Relaxed structures from a DFT study of P substituting for Ir at the Σ5 (310)[001] symmetric tilt grain boundary in CsCl-type IrAl

They can include metastable forms and reference structures, such as a clean host or a free molecule. Learned potentials proposed many of the starting structures, and made any amorphous part.

A periodic cell (Al78Ir77P), relaxed in r2SCAN with the first 24 atoms held:
156
Lattice="8.9808 0 0 0 9.4666 0 0 0 25.6128" pbc="T T T"
Al 1.497 4.186 0
Al 4.49 4.186 0
Al 7.484 4.186 0
Ir 0 9.082 0
Ir 2.994 9.082 0
Ir 5.987 9.082 0
Al 1.497 1.358 1.299
Al 4.49 1.358 1.299
Al 7.484 1.358 1.299
Ir 0 6.044 1.29
Ir 2.994 6.044 1.29
Ir 5.987 6.044 1.29
Al 1.497 7.976 1.957
Al 4.49 7.976 1.957
Al 7.484 7.976 1.957
Al 1.497 7.976 23.656
Al 4.49 7.976 23.656
Al 7.484 7.976 23.656
Al 1.497 1.358 24.313
Al 4.49 1.358 24.313
Al 7.484 1.358 24.313
Ir 0 6.044 24.323
Ir 2.994 6.044 24.323
Ir 5.987 6.044 24.323
Ir 0.003 3.257 2.092
Ir 2.998 3.257 2.092
Ir 5.989 3.257 2.093
Ir 0 0.376 3.065
Ir 2.994 0.386 3.081
Ir 5.987 0.386 3.082
Al 1.498 5.169 3.08
Al 4.491 5.171 3.081
Al 7.484 5.17 3.081
Al 1.498 2.347 3.989
Al 4.492 2.348 3.995
Al 7.485 2.347 3.99
Ir 2.992 7.077 4.046
Ir 5.988 7.077 4.047
Ir 0.001 7.076 4.05
Ir 0.003 4.228 4.994
Ir 2.994 4.228 4.993
Ir 5.986 4.229 4.991
Al 1.498 8.938 4.978
Al 4.49 8.939 4.982
Al 7.483 8.938 4.979
Ir 0 1.377 5.871
Ir 2.992 1.391 5.901
Ir 5.987 1.391 5.904
Al 1.501 6.137 5.916
Al 4.48 6.142 5.909
Al 7.488 6.139 5.914
Al 1.502 3.281 6.881
Al 4.486 3.286 6.886
Al 7.491 3.281 6.867
Ir 0.003 8.028 6.91
Ir 2.989 8.031 6.897
Ir 5.986 8.031 6.893
Al 1.5 0.48 7.809
Al 4.487 0.483 7.814
Al 7.489 0.477 7.805
Ir 0.013 5.192 7.825
Ir 2.989 5.198 7.826
Ir 5.974 5.21 7.796
Ir 0.014 2.338 8.742
Ir 2.998 2.35 8.762
Ir 6.003 2.353 8.757
Al 1.488 7.067 8.831
Al 4.475 7.083 8.809
Al 7.49 7.083 8.811
Al 7.466 4.279 9.605
Al 4.505 4.267 9.718
Ir 0.005 9.05 9.74
Ir 2.988 9.037 9.714
Ir 5.985 9.04 9.703
Al 1.48 4.218 9.771
Ir 2.97 6.162 10.749
Ir 5.977 6.198 10.72
Al 7.493 1.442 10.806
Al 4.523 1.472 10.832
Ir 8.928 6.076 10.792
Al 1.493 1.507 10.851
Ir 3.048 3.384 11.519
Ir 6.12 3.442 11.503
Al 1.503 8.095 11.514
Al 4.481 8.119 11.511
Al 7.47 8.111 11.516
P 8.611 3.668 11.787
Ir 0.012 0.342 12.82
Ir 6 0.429 12.804
Ir 2.999 0.451 12.798
Al 4.487 5.318 12.838
Al 1.562 5.393 12.895
Al 7.345 5.531 12.929
Ir 8.957 3.463 14.027
Ir 2.979 3.463 14.075
Ir 6.011 3.462 14.102
Al 1.529 8.153 14.122
Al 4.492 8.17 14.119
Al 7.461 8.163 14.131
Al 1.496 1.514 14.748
Al 4.495 1.527 14.759
Al 7.484 1.5 14.758
Ir 3.006 6.249 14.931
Ir 0.003 6.259 14.921
Ir 5.973 6.256 14.949
Al 1.495 4.335 15.896
Al 4.488 4.312 15.899
Al 7.492 4.335 15.901
Ir 0.005 9.105 15.895
Ir 2.998 9.109 15.914
Ir 5.984 9.107 15.92
Ir 0.006 2.416 16.817
Ir 2.991 2.411 16.848
Al 1.499 7.145 16.828
Al 7.487 7.147 16.833
Al 4.484 7.15 16.844
Ir 5.991 2.41 16.852
Al 1.496 0.541 17.797
Al 4.49 0.544 17.806
Al 7.488 0.541 17.797
Ir 0.002 5.251 17.804
Ir 2.994 5.252 17.808
Ir 5.987 5.253 17.807
Al 1.497 3.333 18.721
Al 4.491 3.333 18.724
Al 7.486 3.334 18.72
Ir 0.001 8.085 18.723
Ir 2.992 8.085 18.729
Ir 5.988 8.084 18.731
Ir 0 1.437 19.701
Ir 2.992 1.434 19.71
Ir 5.989 1.435 19.71
Al 1.498 6.178 19.705
Al 4.49 6.178 19.706
Al 7.483 6.178 19.704
Ir 0 4.26 20.617
Ir 2.993 4.26 20.62
Ir 5.987 4.26 20.619
Al 1.496 8.978 20.637
Al 4.491 8.978 20.637
Al 7.485 8.977 20.636
Al 1.496 2.375 21.619
Al 4.491 2.374 21.619
Al 7.484 2.375 21.618
Ir 0 7.103 21.569
Ir 2.993 7.104 21.57
Ir 5.988 7.103 21.57
Ir 0 0.405 22.528
Ir 2.993 0.404 22.53
Ir 5.987 0.404 22.53
Al 1.497 5.186 22.529
Al 4.49 5.186 22.528
Al 7.483 5.186 22.528
Ir -0.001 3.265 23.52
Ir 2.993 3.265 23.523
Ir 5.987 3.265 23.521

A periodic cell (Al78Ir77P), relaxed in r2SCAN with the first 24 atoms held:
156
Lattice="8.9808 0 0 0 9.4666 0 0 0 25.6128" pbc="T T T"
Al 1.497 4.186 0
Al 4.49 4.186 0
Al 7.484 4.186 0
Ir 0 9.082 0
Ir 2.994 9.082 0
Ir 5.987 9.082 0
Al 1.497 1.358 1.299
Al 4.49 1.358 1.299
Al 7.484 1.358 1.299
Ir 0 6.044 1.29
Ir 2.994 6.044 1.29
Ir 5.987 6.044 1.29
Al 1.497 7.976 1.957
Al 4.49 7.976 1.957
Al 7.484 7.976 1.957
Al 1.497 7.976 23.656
Al 4.49 7.976 23.656
Al 7.484 7.976 23.656
Al 1.497 1.358 24.313
Al 4.49 1.358 24.313
Al 7.484 1.358 24.313
Ir 0 6.044 24.323
Ir 2.994 6.044 24.323
Ir 5.987 6.044 24.323
Ir 0.003 3.258 2.079
Ir 2.995 3.258 2.082
Ir 5.989 3.258 2.08
Ir 0.001 0.392 3.069
Ir 2.994 0.39 3.07
Ir 5.987 0.389 3.066
Al 1.498 5.174 3.067
Al 4.49 5.174 3.067
Al 7.486 5.174 3.066
Al 1.498 2.357 3.977
Al 4.491 2.356 3.975
Al 7.486 2.357 3.973
Ir 0.002 7.084 4.022
Ir 2.994 7.085 4.028
Ir 5.987 7.085 4.027
Ir 0.002 4.238 4.966
Ir 2.995 4.238 4.968
Ir 5.988 4.239 4.961
Al 1.496 8.946 4.96
Al 4.49 8.947 4.961
Al 7.487 8.946 4.958
Ir 0 1.405 5.873
Ir 2.994 1.404 5.876
Ir 5.99 1.4 5.867
Al 1.498 6.151 5.885
Al 4.491 6.153 5.883
Al 7.488 6.153 5.879
Al 1.498 3.304 6.85
Al 4.502 3.301 6.844
Al 7.478 3.305 6.838
Ir 0 8.033 6.849
Ir 2.996 8.04 6.862
Ir 5.988 8.041 6.861
Al 1.487 0.483 7.762
Al 4.498 0.494 7.771
Al 7.487 0.489 7.776
Ir 2.998 5.212 7.777
Ir 5.992 5.215 7.765
Ir 8.98 5.217 7.779
Ir 3.008 2.373 8.707
Ir 5.997 2.363 8.711
Ir 8.969 2.389 8.694
Al 1.484 7.089 8.781
Al 4.498 7.081 8.771
Al 7.487 7.086 8.777
Ir 3.012 9.032 9.642
Al 1.502 4.328 9.667
Al 4.528 4.285 9.667
Al 7.465 4.309 9.67
Ir 5.977 9.044 9.655
Ir 8.96 9.039 9.652
Al 1.472 1.398 10.527
Ir 3.005 6.179 10.693
Ir 5.98 6.184 10.683
Al 7.502 1.422 10.85
Al 4.541 1.458 10.762
Ir 8.966 6.24 10.756
Ir 0.033 3.391 11.426
Ir 3.008 3.369 11.462
Ir 6.01 3.389 11.485
Al 1.522 8.128 11.463
Al 4.497 8.085 11.485
Al 7.437 8.129 11.486
Ir 2.868 0.464 12.672
Ir 5.946 0.347 12.766
P 1.417 2.246 12.809
Al 4.493 5.23 12.807
Al 7.513 5.218 12.806
Al 1.513 5.397 12.811
Ir 6.002 3.419 14.128
Al 4.47 8.149 14.117
Al 1.556 8.191 14.136
Al 7.427 8.168 14.119
Ir 0.032 3.414 14.185
Ir 2.99 3.425 14.161
Al 7.481 1.447 14.754
Al 4.518 1.475 14.807
Ir 8.973 6.284 14.84
Ir 3.007 6.234 14.923
Ir 5.973 6.226 14.922
Al 1.493 1.434 15.096
Al 4.525 4.32 15.944
Al 7.464 4.346 15.934
Al 1.493 4.369 15.949
Ir 8.964 9.074 15.944
Ir 3.014 9.07 15.991
Ir 5.969 9.077 15.954
Al 1.485 7.121 16.829
Al 4.497 7.11 16.845
Al 7.485 7.117 16.825
Ir 3.009 2.403 16.904
Ir 5.993 2.39 16.895
Ir 8.966 2.417 16.915
Al 4.499 0.519 17.848
Al 7.485 0.513 17.83
Ir 2.997 5.237 17.837
Ir 5.992 5.24 17.845
Ir 8.976 5.244 17.831
Al 1.485 0.506 17.853
Al 1.497 3.325 18.759
Al 4.502 3.323 18.766
Al 7.474 3.325 18.768
Ir 2.994 8.054 18.767
Ir 5.989 8.061 18.754
Ir 8.978 8.055 18.759
Ir 2.993 1.422 19.737
Ir 5.989 1.417 19.744
Ir 8.978 1.422 19.737
Al 1.497 6.167 19.728
Al 4.489 6.169 19.732
Al 7.486 6.17 19.733
Ir 0 4.251 20.644
Ir 2.993 4.251 20.644
Ir 5.987 4.252 20.65
Al 1.495 8.96 20.653
Al 4.489 8.96 20.652
Al 7.486 8.96 20.653
Al 1.496 2.367 21.635
Al 4.49 2.366 21.637
Al 7.485 2.368 21.639
Ir 0 7.095 21.59
Ir 2.993 7.094 21.592
Ir 5.987 7.095 21.587
Ir 0 0.398 22.543
Ir 2.993 0.397 22.542
Ir 5.987 0.395 22.546
Al 1.497 5.179 22.543
Al 4.489 5.18 22.544
Al 7.485 5.18 22.545
Ir 0.001 3.261 23.535
Ir 2.994 3.26 23.533
Ir 5.987 3.261 23.534

A periodic cell (Al78Ir77P), relaxed in r2SCAN with the first 24 atoms held:
156
Lattice="8.9808 0 0 0 9.4666 0 0 0 25.6128" pbc="T T T"
Al 1.497 4.186 0
Al 4.49 4.186 0
Al 7.484 4.186 0
Ir 0 9.082 0
Ir 2.994 9.082 0
Ir 5.987 9.082 0
Al 1.497 1.358 1.299
Al 4.49 1.358 1.299
Al 7.484 1.358 1.299
Ir 0 6.044 1.29
Ir 2.994 6.044 1.29
Ir 5.987 6.044 1.29
Al 1.497 7.976 1.957
Al 4.49 7.976 1.957
Al 7.484 7.976 1.957
Al 1.497 7.976 23.656
Al 4.49 7.976 23.656
Al 7.484 7.976 23.656
Al 1.497 1.358 24.313
Al 4.49 1.358 24.313
Al 7.484 1.358 24.313
Ir 0 6.044 24.323
Ir 2.994 6.044 24.323
Ir 5.987 6.044 24.323
Ir 0.003 3.268 2.077
Ir 2.997 3.269 2.088
Ir 5.991 3.27 2.089
Ir 0.002 0.41 3.08
Ir 2.996 0.409 3.082
Ir 5.988 0.409 3.081
Al 1.502 5.193 3.084
Al 4.493 5.193 3.087
Al 7.483 5.195 3.083
Al 1.504 2.381 3.991
Al 4.494 2.383 3.996
Al 7.485 2.381 3.99
Ir 0.003 7.118 4.041
Ir 2.997 7.117 4.045
Ir 5.989 7.118 4.044
Ir 0.004 4.265 4.961
Ir 3.001 4.275 4.989
Ir 5.991 4.276 4.991
Al 1.501 8.99 4.989
Al 4.493 8.987 4.995
Al 7.487 8.99 4.987
Ir 3.002 1.447 5.901
Ir 5.994 1.448 5.9
Ir 0.003 1.452 5.897
Al 1.5 6.2 5.907
Al 4.497 6.204 5.914
Al 7.486 6.201 5.902
Al 4.503 3.349 6.895
Al 1.502 3.358 6.874
Al 7.486 3.359 6.882
Ir 0.001 8.112 6.891
Ir 2.994 8.102 6.907
Ir 6 8.103 6.909
Al 1.495 0.573 7.817
Al 4.521 0.551 7.831
Al 7.49 0.572 7.824
Ir 3.005 5.279 7.794
Ir 5.986 5.279 7.802
Ir 8.969 5.299 7.761
Ir 3.013 2.416 8.746
Ir 0.006 2.491 8.743
Ir 6.009 2.433 8.765
Al 7.523 7.14 8.844
Al 1.431 7.152 8.832
Al 4.497 7.167 8.809
Al 1.535 4.317 9.616
Al 4.512 4.33 9.707
Al 7.501 4.427 9.714
Ir 3.009 9.131 9.709
Ir 0 9.2 9.697
Ir 6.014 9.123 9.75
Ir 2.994 6.228 10.67
Ir 5.954 6.255 10.716
Al 4.514 1.513 10.88
Al 7.533 1.541 10.92
Al 1.468 1.551 10.887
P 0.623 5.996 11.256
Al 7.635 7.97 11.424
Ir 3.015 3.449 11.493
Ir 6.016 3.47 11.506
Ir 0.044 3.603 11.482
Al 4.498 8.144 11.501
Al 1.522 8.239 11.459
Ir 2.998 0.364 12.849
Ir 5.988 0.366 12.83
Al 4.491 5.252 12.82
Ir 8.967 0.252 12.852
Al 7.39 5.227 12.877
Al 1.593 5.064 13.139
Ir 3.027 3.306 14.131
Ir 5.977 3.349 14.115
Ir 8.954 3.309 14.124
Al 1.496 8.004 14.083
Al 4.485 8.036 14.09
Al 7.446 8.011 14.053
Al 1.483 1.406 14.775
Al 4.514 1.397 14.79
Al 7.47 1.402 14.778
Ir 5.96 6.136 14.945
Ir 8.942 6.13 14.919
Ir 3.005 6.143 14.955
Al 1.49 4.206 15.904
Al 4.491 4.217 15.921
Al 7.473 4.217 15.906
Ir 2.986 9.004 15.89
Ir 5.986 8.999 15.891
Ir 8.97 8.998 15.881
Al 1.484 7.053 16.812
Al 4.491 7.06 16.837
Al 7.479 7.051 16.816
Ir 2.991 2.31 16.874
Ir 5.984 2.312 16.874
Ir 8.973 2.311 16.875
Al 1.488 0.452 17.789
Al 4.486 0.454 17.795
Al 7.483 0.452 17.794
Ir 2.988 5.172 17.813
Ir 5.987 5.169 17.82
Ir 8.98 5.171 17.808
Al 1.493 3.262 18.732
Al 4.486 3.261 18.735
Al 7.482 3.262 18.736
Ir 2.987 8.016 18.717
Ir 5.986 8.015 18.719
Ir 8.977 8.014 18.717
Ir 2.989 1.369 19.717
Ir 5.985 1.369 19.718
Ir 8.978 1.37 19.718
Al 1.493 6.121 19.702
Al 4.487 6.121 19.704
Al 7.483 6.12 19.704
Ir 2.99 4.213 20.625
Ir 5.984 4.212 20.628
Ir 8.978 4.213 20.625
Al 1.493 8.927 20.634
Al 4.487 8.927 20.634
Al 7.482 8.928 20.635
Al 1.495 2.338 21.619
Al 4.489 2.337 21.618
Al 7.482 2.338 21.62
Ir 2.991 7.067 21.564
Ir 5.985 7.067 21.564
Ir 8.979 7.067 21.565
Ir 2.992 0.377 22.535
Ir 5.986 0.377 22.536
Ir 8.98 0.378 22.536
Al 1.496 5.164 22.534
Al 4.489 5.164 22.533
Al 7.482 5.163 22.534
Ir -0.001 3.253 23.521
Ir 2.993 3.253 23.519
Ir 5.985 3.252 23.521

A periodic cell (Al78Ir77P), relaxed in r2SCAN with the first 24 atoms held:
156
Lattice="8.9808 0 0 0 9.4666 0 0 0 25.6128" pbc="T T T"
Al 1.497 4.186 0
Al 4.49 4.186 0
Al 7.484 4.186 0
Ir 0 9.082 0
Ir 2.994 9.082 0
Ir 5.987 9.082 0
Al 1.497 1.358 1.299
Al 4.49 1.358 1.299
Al 7.484 1.358 1.299
Ir 0 6.044 1.29
Ir 2.994 6.044 1.29
Ir 5.987 6.044 1.29
Al 1.497 7.976 1.957
Al 4.49 7.976 1.957
Al 7.484 7.976 1.957
Al 1.497 7.976 23.656
Al 4.49 7.976 23.656
Al 7.484 7.976 23.656
Al 1.497 1.358 24.313
Al 4.49 1.358 24.313
Al 7.484 1.358 24.313
Ir 0 6.044 24.323
Ir 2.994 6.044 24.323
Ir 5.987 6.044 24.323
Ir 0 3.263 2.091
Ir 2.99 3.263 2.082
Ir 5.988 3.264 2.085
Ir 0.001 0.392 3.084
Ir 2.99 0.393 3.081
Ir 5.984 0.394 3.075
Al 1.497 5.179 3.087
Al 4.487 5.182 3.084
Al 7.483 5.179 3.087
Al 1.498 2.366 3.991
Al 4.472 2.378 3.968
Al 7.49 2.369 3.986
Ir 5.988 7.088 4.048
Ir 0.001 7.091 4.064
Ir 2.986 7.089 4.054
Ir 0.003 4.248 5.001
Ir 2.989 4.247 4.995
Ir 5.983 4.249 4.989
Al 4.481 8.947 4.98
Al 1.5 8.956 4.998
Al 7.48 8.957 4.971
Ir 5.948 1.435 5.848
Ir 0.008 1.414 5.899
Ir 2.997 1.416 5.894
Al 1.492 6.169 5.938
Al 4.486 6.154 5.917
Al 7.49 6.156 5.926
Al 1.501 3.302 6.909
Al 4.482 3.32 6.893
Al 7.482 3.323 6.884
Ir 5.985 8.042 6.887
Ir 3 8.051 6.915
Ir 8.963 8.096 6.966
Al 7.356 0.579 7.635
Al 1.588 0.504 7.825
Al 4.501 0.511 7.825
Ir 0.014 5.204 7.831
Ir 2.995 5.227 7.823
Ir 5.988 5.22 7.817
Ir 8.942 2.28 8.757
Ir 3.006 2.382 8.771
Ir 5.979 2.402 8.761
Al 7.499 7.027 8.828
Al 4.517 7.113 8.836
Al 1.513 7.113 8.857
P 8.705 9.339 9.482
Al 1.513 4.272 9.74
Al 4.486 4.331 9.734
Al 7.507 4.268 9.749
Ir 6.136 9.101 9.671
Ir 3.099 9.073 9.754
Ir 6.027 6.225 10.739
Ir 0.032 6.125 10.768
Ir 3.025 6.233 10.759
Al 1.573 1.479 10.875
Al 4.524 1.485 10.869
Al 7.418 1.528 11.018
Al 1.345 8.237 11.344
Ir 0.029 3.343 11.521
Ir 3.021 3.435 11.536
Ir 5.972 3.462 11.535
Al 7.62 8.134 11.486
Al 4.585 8.151 11.506
Ir 3.024 0.401 12.843
Al 1.494 5.258 12.818
Al 4.497 5.298 12.827
Al 7.526 5.254 12.826
Ir 0.017 0.444 12.916
Ir 6.004 0.403 12.893
Al 1.508 8.103 14.049
Ir 0.013 3.394 14.11
Ir 3.005 3.419 14.107
Ir 5.998 3.418 14.111
Al 4.493 8.098 14.11
Al 7.496 8.111 14.108
Al 1.524 1.482 14.796
Al 4.497 1.484 14.787
Al 7.488 1.488 14.819
Ir 0.009 6.205 14.895
Ir 2.995 6.199 14.9
Ir 5.995 6.199 14.906
Al 1.501 4.286 15.896
Al 4.499 4.285 15.9
Al 7.497 4.287 15.897
Ir 0.016 9.053 15.906
Ir 2.997 9.057 15.891
Ir 5.993 9.057 15.905
Al 1.501 7.1 16.802
Al 4.496 7.095 16.806
Al 7.496 7.1 16.807
Ir 0.008 2.375 16.873
Ir 3 2.37 16.867
Ir 5.995 2.37 16.869
Al 1.503 0.502 17.797
Al 4.494 0.501 17.795
Al 7.495 0.5 17.797
Ir 0.007 5.218 17.808
Ir 2.999 5.218 17.806
Ir 5.996 5.218 17.807
Al 1.504 3.305 18.734
Al 4.496 3.305 18.732
Al 7.489 3.304 18.733
Ir 0.006 8.051 18.718
Ir 2.999 8.052 18.711
Ir 5.992 8.052 18.713
Ir 0.005 1.405 19.717
Ir 2.998 1.404 19.715
Ir 5.992 1.404 19.715
Al 1.502 6.155 19.7
Al 4.495 6.155 19.698
Al 7.489 6.155 19.701
Ir 0.003 4.24 20.625
Ir 2.997 4.24 20.624
Ir 5.99 4.24 20.624
Al 1.5 8.953 20.631
Al 4.494 8.953 20.629
Al 7.487 8.953 20.631
Al 1.5 2.358 21.62
Al 4.494 2.358 21.619
Al 7.487 2.358 21.62
Ir 0.003 7.088 21.566
Ir 2.997 7.088 21.563
Ir 5.99 7.088 21.564
Ir 0.002 0.391 22.533
Ir 2.995 0.39 22.532
Ir 5.989 0.39 22.533
Al 1.499 5.177 22.531
Al 4.492 5.177 22.53
Al 7.485 5.177 22.531
Ir 0.002 3.26 23.524
Ir 2.996 3.259 23.522
Ir 5.989 3.259 23.522

A periodic cell (Al78Ir77P), relaxed in r2SCAN with the first 24 atoms held:
156
Lattice="8.9808 0 0 0 9.4666 0 0 0 25.6128" pbc="T T T"
Al 1.497 4.186 0
Al 4.49 4.186 0
Al 7.484 4.186 0
Ir 0 9.082 0
Ir 2.994 9.082 0
Ir 5.987 9.082 0
Al 1.497 1.358 1.299
Al 4.49 1.358 1.299
Al 7.484 1.358 1.299
Ir 0 6.044 1.29
Ir 2.994 6.044 1.29
Ir 5.987 6.044 1.29
Al 1.497 7.976 1.957
Al 4.49 7.976 1.957
Al 7.484 7.976 1.957
Al 1.497 7.976 23.656
Al 4.49 7.976 23.656
Al 7.484 7.976 23.656
Al 1.497 1.358 24.313
Al 4.49 1.358 24.313
Al 7.484 1.358 24.313
Ir 0 6.044 24.323
Ir 2.994 6.044 24.323
Ir 5.987 6.044 24.323
Ir 0.004 3.262 2.086
Ir 2.997 3.263 2.083
Ir 5.991 3.262 2.082
Ir 0.003 0.391 3.064
Ir 2.997 0.397 3.075
Ir 5.989 0.395 3.072
Al 1.5 5.18 3.078
Al 4.493 5.181 3.077
Al 7.488 5.18 3.076
Al 1.503 2.366 3.982
Al 4.496 2.367 3.982
Al 7.49 2.365 3.979
Ir 0.006 7.09 4.033
Ir 2.999 7.09 4.035
Ir 5.992 7.091 4.035
Ir 0.007 4.25 4.984
Ir 3.001 4.249 4.981
Ir 5.996 4.25 4.976
Al 1.504 8.957 4.965
Al 4.497 8.957 4.969
Al 7.49 8.957 4.963
Ir 0.006 1.414 5.869
Ir 3.004 1.422 5.885
Ir 5.997 1.418 5.879
Al 1.503 6.16 5.908
Al 4.501 6.157 5.911
Al 7.495 6.162 5.901
Al 1.501 3.322 6.87
Al 4.514 3.326 6.863
Al 7.489 3.321 6.865
Ir 0.008 8.053 6.863
Ir 3.006 8.053 6.863
Ir 5.999 8.056 6.869
Al 1.506 0.514 7.759
Al 4.512 0.521 7.787
Al 7.488 0.517 7.781
Ir 0.004 5.228 7.814
Ir 2.999 5.228 7.804
Ir 6.016 5.229 7.803
Ir 3.02 2.408 8.717
Ir 6.007 2.394 8.738
Ir 8.974 2.41 8.745
Al 1.508 7.114 8.785
Al 4.515 7.102 8.788
Al 7.492 7.107 8.793
Ir -0.001 9.091 9.649
Al 4.546 4.336 9.671
Ir 3.018 9.065 9.651
Ir 6.002 9.069 9.677
Al 1.429 4.317 9.764
Al 7.579 4.274 9.839
Al 1.513 1.443 10.513
Ir 0.023 6.248 10.715
Ir 3.017 6.225 10.712
Ir 6.011 6.229 10.729
Al 4.531 1.455 10.802
Al 7.5 1.529 10.825
Ir 2.99 3.412 11.43
Ir 5.977 3.416 11.497
Al 1.52 8.184 11.482
Al 4.496 8.158 11.499
Al 7.508 8.178 11.493
P 1.37 2.411 12.659
Al 7.547 5.255 12.746
Ir 6.018 0.451 12.842
Al 4.457 5.269 12.805
Al 1.452 5.398 12.775
Ir 3.029 0.411 12.937
Ir 0.042 0.467 12.913
Ir 2.947 3.385 14.125
Ir 5.986 3.438 14.089
Ir 8.969 3.457 14.069
Al 1.504 8.105 14.127
Al 4.494 8.115 14.123
Al 7.446 8.111 14.116
Al 4.524 1.488 14.826
Al 7.448 1.492 14.827
Ir 2.985 6.199 14.906
Ir 5.966 6.215 14.909
Ir 8.955 6.211 14.913
Al 1.491 1.434 15.012
Al 1.471 4.321 15.925
Al 4.496 4.304 15.918
Al 7.439 4.319 15.935
Ir 8.961 9.048 15.925
Ir 2.996 9.051 15.945
Ir 5.978 9.06 15.938
Al 1.485 7.096 16.825
Al 4.485 7.092 16.828
Al 7.467 7.095 16.829
Ir 2.988 2.389 16.885
Ir 5.976 2.381 16.883
Ir 8.952 2.382 16.879
Al 1.484 0.498 17.829
Al 4.484 0.503 17.825
Al 7.473 0.5 17.824
Ir 2.985 5.22 17.823
Ir 5.974 5.221 17.834
Ir 8.967 5.216 17.824
Ir 2.985 8.049 18.737
Ir 5.978 8.049 18.741
Ir 8.972 8.049 18.735
Al 1.486 3.311 18.75
Al 4.486 3.312 18.759
Al 7.469 3.31 18.761
Ir 2.985 1.412 19.722
Ir 5.98 1.408 19.729
Ir 8.974 1.409 19.728
Al 1.489 6.156 19.716
Al 4.48 6.158 19.722
Al 7.476 6.157 19.722
Ir 2.986 4.243 20.636
Ir 5.98 4.243 20.642
Ir 8.975 4.242 20.637
Al 1.49 8.953 20.643
Al 4.484 8.954 20.644
Al 7.479 8.953 20.645
Al 1.492 2.359 21.63
Al 4.486 2.36 21.631
Al 7.479 2.359 21.632
Ir 2.987 7.089 21.576
Ir 5.982 7.088 21.579
Ir 8.976 7.088 21.577
Ir 2.99 0.393 22.535
Ir 5.984 0.391 22.538
Ir 8.978 0.391 22.539
Al 1.494 5.176 22.54
Al 4.487 5.177 22.541
Al 7.482 5.176 22.541
Ir 2.991 3.259 23.527
Ir 5.985 3.259 23.53
Ir 8.979 3.258 23.528
